Relaxed structures from a DFT study of interstitial H near the interface of Al2O3 on GaN(0001)

They can include metastable forms and reference structures, such as a clean host or a free molecule. Learned potentials proposed many of the starting structures, and made any amorphous part.

A periodic cell (Al104Ga150H9N150O158, net moment 1 μB), relaxed in HSE06:
571
Lattice="11.037 11.47 0 -11.92 11.47 0 -0.3313 -0.3754 23.6772" pbc="T T T"
N -3.607 5.49 0.041
N 0.794 10.083 0.039
N -6.308 14.726 0.001
N 2.54 4.006 0.059
N -0.514 4.778 0.132
N -3.155 13.932 0.138
N 8.304 13.924 0.117
N 2.09 15.47 0.086
N -0.951 16.258 0.134
N -4.036 16.978 0.06
N 0.366 21.564 0.053
N 0.347 1.69 0.198
N 4.752 6.274 0.179
N -4.504 8.553 0.157
N 6.97 8.56 0.151
N -7.555 9.376 0.182
N 3.906 9.364 0.183
N 6.1 11.641 0.233
N -5.366 11.651 0.243
N -0.098 13.156 0.204
N 4.316 17.733 0.166
N 1.688 7.062 0.256
N -1.428 7.826 0.293
N -2.318 10.886 0.286
N 9.164 10.897 0.279
N 1.256 18.535 0.257
N -1.857 19.307 0.292
Ga -8.917 10.632 0.743
Ga 2.546 10.625 0.742
Ga -6.738 12.961 0.692
Ga 4.717 12.95 0.672
Ga -9.755 13.673 0.708
Ga 1.722 13.661 0.709
Ga -4.535 15.218 0.695
Ga 6.913 15.206 0.675
Ga 3.875 15.94 0.75
Ga -0.999 3.003 0.775
Ga 1.237 5.242 0.799
Ga -1.897 6.001 0.806
Ga -4.916 6.749 0.768
Ga 3.483 7.579 0.824
Ga 0.344 8.355 0.837
Ga -5.795 9.832 0.828
Ga 5.67 9.828 0.824
Ga -0.51 11.336 0.802
Ga -1.425 14.484 0.79
Ga -7.601 15.949 0.759
Ga 0.797 16.716 0.806
Ga -2.322 17.482 0.811
Ga -5.353 18.226 0.775
Ga 3.055 19.05 0.811
Ga -0.084 19.831 0.839
Ga -0.945 22.809 0.802
Ga -2.786 9.082 0.889
Ga 8.696 9.087 0.877
Ga -3.604 12.204 0.863
Ga 7.86 12.198 0.851
N 2.118 2.208 2.674
N -0.975 2.974 2.722
N 4.311 4.494 2.717
N 1.233 5.264 2.74
N -4.944 6.789 2.73
N 6.534 6.789 2.733
N -8.929 10.629 2.706
N 2.54 10.623 2.707
N -0.523 11.376 2.745
N -6.726 12.919 2.674
N 4.742 12.913 2.663
N 1.673 13.672 2.678
N -1.41 14.446 2.737
N -4.515 15.203 2.688
N 6.954 15.2 2.673
N 3.868 15.962 2.712
N 0.793 16.736 2.747
N -0.962 22.848 2.741
N -1.864 6.016 2.753
N 3.438 7.566 2.758
N 0.355 8.331 2.771
N -2.751 9.093 2.812
N 8.727 9.093 2.8
N -5.822 9.86 2.764
N 5.648 9.856 2.76
N -3.624 12.166 2.789
N 7.847 12.163 2.775
N -2.299 17.489 2.76
N 3.003 19.038 2.751
N -0.08 19.803 2.771
Ga -8.481 12.411 3.344
Ga 2.991 12.406 3.344
Ga -6.273 14.692 3.34
Ga 5.198 14.686 3.331
Ga 0.357 1.7 3.357
Ga 2.553 3.981 3.365
Ga -0.534 4.752 3.383
Ga -3.638 5.5 3.359
Ga 4.766 6.278 3.36
Ga 1.674 7.046 3.394
Ga -1.419 7.804 3.393
Ga -4.519 8.569 3.407
Ga 6.959 8.572 3.4
Ga -7.601 9.36 3.37
Ga 3.869 9.36 3.372
Ga 0.796 10.114 3.405
Ga -2.295 10.885 3.408
Ga 9.181 10.885 3.392
Ga -5.404 11.657 3.375
Ga 6.065 11.657 3.364
Ga -0.084 13.167 3.369
Ga -3.186 13.957 3.384
Ga 8.284 13.957 3.366
Ga 2.111 15.447 3.363
Ga -0.97 16.224 3.395
Ga -4.073 16.975 3.366
Ga 4.325 17.745 3.355
Ga 1.24 18.516 3.392
Ga -1.856 19.277 3.389
Ga 0.362 21.585 3.397
N 0.347 1.695 5.311
N 2.54 3.986 5.32
N -0.537 4.751 5.334
N -3.633 5.518 5.31
N 4.757 6.291 5.312
N 1.662 7.043 5.34
N -1.419 7.808 5.342
N 6.963 8.587 5.341
N -7.609 9.356 5.32
N 3.862 9.357 5.322
N 0.781 10.106 5.348
N 9.181 10.88 5.336
N -5.402 11.653 5.323
N 6.072 11.652 5.311
N -8.493 12.408 5.301
N 2.979 12.405 5.303
N -0.096 13.161 5.325
N -3.181 13.94 5.34
N 8.294 13.942 5.318
N -6.276 14.696 5.298
N 5.198 14.694 5.291
N 2.097 15.45 5.321
N -0.977 16.217 5.346
N -4.073 16.986 5.317
N 4.317 17.759 5.309
N 1.225 18.509 5.339
N -1.859 19.276 5.336
N 0.345 21.575 5.338
N -4.514 8.588 5.35
N -2.296 10.882 5.356
Ga 4.316 4.501 5.928
Ga -8.045 7.566 5.949
Ga 7.843 12.152 5.949
Ga 4.74 12.918 5.946
Ga 6.96 15.209 5.947
Ga 3.87 15.969 5.926
Ga -0.09 -0.086 5.976
Ga 2.104 2.201 5.968
Ga -0.974 2.965 5.966
Ga 1.221 5.262 5.983
Ga -1.871 6.024 5.963
Ga -4.951 6.795 5.952
Ga 6.528 6.795 5.95
Ga 3.43 7.568 5.951
Ga 0.341 8.322 5.989
Ga -2.736 9.091 5.98
Ga 8.742 9.09 5.963
Ga -5.845 9.871 5.965
Ga 5.631 9.869 5.952
Ga -8.932 10.628 5.966
Ga 2.541 10.63 5.977
Ga -0.532 11.386 6.002
Ga -3.635 12.15 5.976
Ga -6.732 12.919 5.952
Ga 1.66 13.669 5.979
Ga -1.411 14.432 5.988
Ga -4.515 15.209 5.961
Ga 0.783 16.728 5.989
Ga -2.31 17.492 5.966
Ga -0.097 19.788 5.977
N 2.092 2.2 7.927
N -0.971 2.957 7.923
N -4.076 3.743 7.895
N 4.311 4.512 7.87
N -1.879 6.023 7.911
N -4.946 6.816 7.896
N 6.533 6.812 7.894
N -8.056 7.572 7.896
N 3.42 7.575 7.9
N 0.34 8.314 7.941
N -2.723 9.092 7.929
N 8.753 9.087 7.908
N -5.854 9.886 7.913
N 5.623 9.88 7.897
N -8.947 10.626 7.912
N 2.524 10.63 7.924
N -12.002 11.37 7.925
N -3.639 12.138 7.93
N 7.844 12.142 7.897
N -6.749 12.923 7.899
N 4.723 12.921 7.891
N 1.646 13.668 7.939
N -1.408 14.419 7.95
N -4.517 15.209 7.912
N 3.861 15.981 7.869
N -2.321 17.485 7.914
N -0.101 19.777 7.927
N 1.209 5.263 7.951
N -0.524 11.375 7.958
N 0.768 16.725 7.957
Ga -2.752 2.455 8.525
Ga 2.565 3.984 8.526
Ga -6.718 6.297 8.489
Ga 4.761 6.301 8.49
Ga -4.511 8.619 8.521
Ga 6.968 8.617 8.507
Ga -7.622 9.359 8.539
Ga 3.856 9.367 8.536
Ga 6.064 11.672 8.538
Ga -3.19 13.923 8.547
Ga -6.296 14.703 8.516
Ga 5.183 14.705 8.5
Ga 2.121 15.445 8.547
Ga 0.333 1.668 8.595
Ga -0.582 4.75 8.568
Ga -3.643 5.529 8.554
Ga 1.67 7.059 8.571
Ga -1.421 7.788 8.584
Ga -10.694 10.079 8.587
Ga 0.783 10.084 8.618
Ga -2.293 10.879 8.587
Ga 9.183 10.877 8.55
Ga -5.422 11.675 8.576
Ga -8.501 12.396 8.569
Ga 2.972 12.402 8.588
Ga -0.098 13.138 8.641
Ga -1.022 16.218 8.583
Ga -4.085 16.999 8.56
Ga 1.23 18.521 8.565
Ga -1.864 19.257 8.568
N -6.706 6.315 10.412
N 4.769 6.322 10.414
N 6.973 8.668 10.438
N -6.309 14.724 10.45
N 5.176 14.727 10.426
N -2.753 2.46 10.46
N 2.591 3.985 10.481
N -0.613 4.747 10.54
N -3.674 5.536 10.514
N -1.42 7.754 10.536
N -4.506 8.674 10.453
N -7.639 9.367 10.479
N 3.843 9.383 10.475
N -10.684 10.013 10.542
N -2.275 10.887 10.535
N 9.2 10.881 10.489
N -5.464 11.73 10.536
N 6.041 11.719 10.479
N -8.532 12.388 10.524
N 2.946 12.399 10.544
N -3.193 13.928 10.483
N 2.145 15.441 10.507
N -4.121 17.005 10.522
N 1.249 18.492 10.54
N -1.869 19.222 10.515
N 0.318 1.634 10.578
N 1.69 7.033 10.554
N 0.793 10.019 10.582
N -0.106 13.105 10.642
N -1.055 16.216 10.56
Ga -4.102 3.722 11.042
Ga 1.212 5.22 10.988
Ga 0.773 16.687 11.008
Ga 2.095 2.21 11.122
Ga -1.019 2.931 11.116
Ga 4.359 4.564 11.078
Ga -4.978 6.872 11.066
Ga 6.498 6.877 11.068
Ga -8.003 7.578 11.085
Ga 3.481 7.597 11.08
Ga -2.719 9.107 11.095
Ga 8.761 9.109 11.07
Ga -5.87 9.922 11.082
Ga 5.623 9.931 11.052
Ga 7.833 12.141 11.144
Ga -1.458 14.401 11.15
Ga -4.541 15.191 11.052
Ga 3.92 16.025 11.073
Ga -8.958 10.603 11.193
Ga 2.528 10.617 11.214
Ga -12.007 11.266 11.242
Ga -3.654 12.146 11.179
Ga -6.819 13.006 11.195
Ga 4.707 12.986 11.151
Ga 1.672 13.685 11.225
Ga -0.116 19.701 11.216
Ga -1.955 6.022 11.27
Ga 0.327 8.235 11.252
Ga -0.521 11.265 11.308
Ga -2.397 17.498 11.271
H -3.611 12.109 12.718
H 7.884 12.089 12.679
O 1.091 5.025 12.819
O -4.909 7.382 12.83
O 6.559 7.404 12.831
O 0.671 16.497 12.842
O 1.839 2.433 12.944
O -7.626 7.477 12.889
O 3.878 7.547 12.882
O -2.418 8.948 12.921
O -6.201 9.976 12.893
O 5.326 10.034 12.867
O 4.398 13.346 12.936
O -4.632 14.827 12.874
O 6.857 14.851 12.865
O 4.277 16.219 12.928
O -7.163 16.276 12.931
O -2.87 20.421 12.897
O -7.271 13.513 12.98
O -0.732 22.157 13.012
O -1.084 3.012 13.055
O -2.452 6.132 13.133
O -0.258 10.685 13.102
O -8.951 10.828 13.079
O 2.54 10.841 13.102
O 1.385 13.938 13.071
O -1.547 14.483 13.083
O -2.918 17.601 13.131
O -0.254 19.274 13.086
O 0.213 7.834 13.152
Al 0.556 3.541 13.715
Al -3.356 7.665 13.666
Al 5.135 14.755 13.74
Al -3.798 19.143 13.65
Al -6.211 8.356 13.808
Al 5.291 8.43 13.804
Al -6.314 14.819 13.773
Al 0.042 15.073 13.793
Al -2.762 2.924 13.858
Al 4.042 6.117 13.906
Al 0.837 6.366 13.929
Al 4.16 10.95 13.926
Al -3.22 14.37 13.902
Al 3.543 17.519 13.936
Al 0.386 17.857 13.925
Al -7.369 10.857 13.989
Al -1.368 20.643 14.026
Al -0.926 9.179 14.073
Al -10.416 11.085 14.241
Al 1.115 11.093 14.327
Al -8.928 13.824 14.32
Al 2.334 13.868 14.589
O 2.439 6.195 14.738
O 8.167 12.81 14.694
O -0.28 5.264 14.85
O 6.972 8.634 14.849
O -3.265 12.791 14.753
O -0.742 16.715 14.816
O 1.948 17.693 14.801
Al -2.127 5.74 14.911
O -4.537 8.612 14.851
Al -2.592 17.222 14.914
O 0.379 0.812 15.03
O -6.399 6.833 15.043
O -7.26 9.381 14.992
O 4.264 9.468 14.966
O -6.38 11.928 14.988
O 5.079 11.96 15.036
O -7.76 15.041 15.031
O 3.638 15.045 15.011
O 5.069 6.905 15.073
O -1.863 7.623 15.104
O -2.264 19.099 15.082
O 0.176 20.998 15.073
O 1.438 3.133 15.23
O -2.524 4.031 15.161
O 0.685 9.567 15.239
O -2.065 10.223 15.21
O 9.432 10.271 15.178
O -8.82 12.236 15.174
O -0.038 12.215 15.191
O 2.587 12.213 15.242
O -5.231 14.439 15.216
O 6.183 14.465 15.227
O -2.939 15.496 15.187
Al 9.675 11.999 15.277
Al -1.794 11.94 15.375
O 0.84 14.605 15.39
Al -4.9 12.626 15.586
Al 6.572 12.663 15.583
O -4.414 17.411 15.645
O -3.947 5.952 15.689
Al -3.55 9.635 15.937
Al 7.984 9.648 15.929
Al -5.008 7.315 16.121
Al 6.519 7.342 16.118
Al -4.02 4.227 16.281
Al -4.456 15.693 16.292
Al 0.607 2.053 16.432
Al 2.471 6.52 16.474
O 7.268 11.103 16.542
Al -7.439 12.322 16.499
Al 4.059 12.319 16.516
Al -0.106 5.153 16.643
O -4.236 11.094 16.562
Al -0.642 16.449 16.613
Al 1.91 17.969 16.566
O -1.165 1.599 16.677
Al -7.473 9.137 16.679
Al 4.103 9.187 16.652
Al 0.141 13.386 16.654
Al 3.905 15.435 16.736
O 0.769 6.648 16.833
O 2.65 8.224 16.833
Al -7.613 15.402 16.752
Al 0.58 20.892 16.832
O -8.988 8.243 16.876
Al 0.947 8.948 16.877
O -1.622 12.839 16.868
O -2.209 17.297 16.935
O -1.72 5.838 16.969
Al -1.91 7.617 17.018
Al -2.223 19.099 17.002
O -3.55 8.279 17.088
H -10.228 11.693 17.124
O 0.293 17.784 17.051
O -3.895 19.752 17.062
O -5.79 12.907 17.19
O 5.729 12.919 17.216
O -6.196 8.028 17.346
O 3.377 13.837 17.3
O 3.195 5.215 17.418
O 5.366 8.088 17.356
O -0.757 8.889 17.447
O -8.115 13.831 17.413
O -6.016 15.981 17.363
O 5.49 15.974 17.384
O 2.818 16.704 17.428
O -1.068 20.4 17.439
O 0.201 3.619 17.464
O -7.505 10.75 17.462
O 3.999 10.764 17.479
O -0.554 14.948 17.522
O -10.503 12.482 17.73
O -2.942 3.823 17.761
O -3.425 15.289 17.779
Al -1.919 2.439 17.988
Al -2.349 13.927 18.029
Al -4.799 11.838 18.081
Al 6.723 11.828 18.064
O 1.056 12.834 18.119
O 1.526 9.797 18.456
Al -2.416 5.36 18.692
O -9.803 9.871 18.686
O 8.105 12.633 18.726
Al -2.839 16.843 18.677
O -3.448 12.659 18.766
O -1.812 7.204 19.021
Al 2.849 13.779 18.983
O -2.184 18.699 18.971
Al -6.389 7.655 19.069
Al 5.079 7.695 19.063
Al -1.227 9.305 19.125
Al -1.611 20.749 19.116
Al 1.082 11.406 19.187
Al -8.353 13.864 19.176
Al 5.455 16.09 19.209
Al -5.965 16.155 19.172
Al -7.471 10.616 19.334
O -5.617 10.803 19.255
O 5.933 10.798 19.254
O -0.644 11.009 19.325
Al -10.369 11.421 19.301
O 1.677 15.133 19.336
O -0.807 2.171 19.389
Al 0.346 3.521 19.358
O 2.207 3.608 19.383
O -0.75 4.966 19.401
Al 2.933 5.335 19.36
O -6.809 5.993 19.45
O 4.665 6.014 19.395
O 1.656 6.629 19.448
O 3.746 8.813 19.437
O -2.817 10.125 19.385
O 8.715 10.115 19.361
Al 4.108 10.654 19.368
Al -0.149 14.923 19.398
Al 2.499 16.769 19.374
O -1.044 22.475 19.377
O -7.701 8.764 19.477
O -1.374 13.652 19.53
O -1.217 16.418 19.451
O 1.26 18.089 19.518
O -8.595 12.128 19.588
O 2.945 12.054 19.598
O -3.932 5.179 19.711
Al 1.934 8.441 19.651
Al -2.079 11.964 19.683
Al 9.45 11.96 19.68
O 4.361 14.732 19.684
O -6.934 14.767 19.748
O -4.352 16.71 19.711
Al 1.517 19.879 19.699
Al -0.221 6.671 19.823
Al -0.612 18.117 19.794
O -4.971 8.1 19.943
O 6.502 8.104 19.947
Al -4.401 9.71 19.88
Al 7.141 9.686 19.864
O 0.096 8.487 20.09
O -0.323 19.944 20.11
O 1.142 11.161 21.13
O -10.347 11.231 21.21
O 0.551 3.655 21.284
O 3.074 5.145 21.282
O -7.542 10.637 21.299
O 3.981 10.619 21.326
O 6.296 13.562 21.348
O 0.099 15.089 21.318
O 2.626 16.571 21.307
O -2.592 12.093 21.429
O 8.897 12.118 21.401
O -5.154 13.542 21.416
O -9.441 8.648 21.512
O 2.034 8.633 21.47
O 2.956 13.738 21.548
O -8.458 13.778 21.509
O 5.378 16.229 21.54
O -1.135 17.778 21.55
O -2.496 3.842 21.579
O -0.714 6.297 21.553
O -4.254 9.763 21.65
O 7.262 9.765 21.633
Al -6.595 14.45 21.648
Al 4.797 14.407 21.561
O -2.947 15.334 21.603
O -6.078 16.281 21.59
Al -3.868 5.119 21.652
O -3.461 6.91 21.732
O 4.838 7.648 21.746
Al -8.751 11.942 21.718
Al 2.715 11.914 21.671
Al -4.287 16.622 21.674
O -3.881 18.409 21.736
Al 2.257 3.656 21.843
O -6.637 7.637 21.762
O -1.459 9.25 21.75
Al 0.47 9.581 21.768
O -1.875 20.742 21.761
Al 0.043 21.065 21.783
Al -0.863 4.51 21.938
Al -4.843 8.065 21.892
Al 6.643 8.079 21.892
Al -3.535 13.604 21.93
Al 7.904 13.602 21.914
Al 1.797 15.1 21.875
Al -1.301 15.993 21.925
Al 4.494 5.909 21.999
Al -7.804 9.007 21.997
Al 3.66 9.001 22.003
Al 4.049 17.357 21.976
Al -1.857 7.516 22.146
Al -2.72 10.469 22.143
Al 8.783 10.486 22.137
Al -2.265 19 22.141
H -0.003 1.287 22.857
H 1.356 6.721 22.915
H 5.804 11.235 22.892
H -5.654 11.254 22.902
H -0.457 12.764 22.862
H 0.916 18.189 22.917
N -8.807 12.003 23.667
N 2.651 11.977 23.652
N 4.819 14.331 23.652
